Relaxed surfaces of CdSe (F-43m)

Miller indices refer to the conventional cell with roughly a = 6.1 Å. A slab's termination, or an adsorbate's site, needn't be the most stable one. Unless it was free, the lattice is the bulk crystal's, which may come from another functional.

A (110) slab (10 Cd and 10 Se atoms), relaxed in r2SCAN+rVV10 with the first 4 atoms held:
20
Lattice="4.3149 0 0 0 6.1022 0 0 0 33.7972" pbc="T T F"
Cd 0 0 15.82
Se 2.157 1.526 15.82
Cd 2.157 3.051 17.977
Se 0 4.577 17.977
Se 2.157 1.64 6.989
Cd 0 0.42 7.711
Cd 2.157 3.014 9.222
Se 0 4.55 9.397
Se 2.157 1.531 11.461
Cd 0 6.094 11.559
Cd 2.157 3.025 13.64
Se 0 4.556 13.688
Se 2.157 1.505 20.109
Cd 0 6.077 20.157
Cd 2.157 3.043 22.238
Se 0 4.583 22.337
Se 2.157 1.499 24.4
Cd 0 6.065 24.576
Cd 2.157 3.471 26.086
Se 0 4.691 26.808
